Crystal record: Mg3Ga (R-3m)

The starting structure is a guess, made by putting other elements into another crystal's structure, and relaxing or resizing it with learned potentials.

The geometry is from r2SCAN (our DFT code, 500 eV cutoff) under symmetry constraints. Values from PBEsol (our DFT code) and the machine-learned potential PET-OMAD-S follow a separate relaxation.

Computing times, on virtual CPUs of a shared AMD EPYC server
Method | k-points | One run
r2SCAN (our DFT code) | 6×6×6 | 95 s on 1 CPU
r2SCAN (VASP) | 6×6×6 | not given
PBEsol (our DFT code) | 6×6×6 | 69 s on 1 CPU
r2SCAN+D3(BJ)-ATM+SOC (our DFT code) | 6×6×6 | 90 s on 4 CPUs
MS-B86bl (VASP) | 6×6×6 | not given
HSE06 (our DFT code) | 6×6×6 | 65 s on 16 CPUs
PET-OMAD-S | n/a | under 1 s on 1 CPU
One run is the wall time to compute the 16-atom cell from scratch, at fixed geometry with those k-points, plus any analysis of its bands, orbitals and charges, which differs between methods.

The density of states is a broadened average over interpolated bands, and can be 20% or more from the value at the Fermi level itself.

The crystal is trigonal, R-3m (No. 166, hexagonal axes), with a = 6.100 Å, c = 29.842 Å. Its sites are Mg 18h (0.5033, 0.0065, 0.1252), 18h (0.1668, 0.3336, 0.0419); Ga 6c (0, 0, 0.1253), 6c (0, 0, 0.2905).

Property | Method and value
Formation energy (eV/atom) | r2SCAN gives −0.087, PBEsol gives −0.091, PET-OMAD-S gives −0.084
Volume per atom (Å³) | r2SCAN gives 20.04, PBEsol gives 20.03, PET-OMAD-S gives 19.97
Bulk modulus (GPa) | PBEsol gives 44
Density of states within 0.4 eV of E_F (states/eV per atom) | r2SCAN gives 0.35, PBEsol gives 0.37
Shear modulus (GPa) | PBEsol gives 22
Debye temperature from elasticity (K) | PBEsol gives 331
Highest phonon at Γ (cm⁻¹) | PBEsol gives 301, PET-OMAD-S gives 323

It has no band gap in r2SCAN, and the states at the Fermi level are mainly Ga p and Mg s. It has none in HSE06 either.

At 0 K, PBEsol finds no imaginary vibration at the zone centre, though PET-OMAD-S finds a vibration that is very soft or unstable.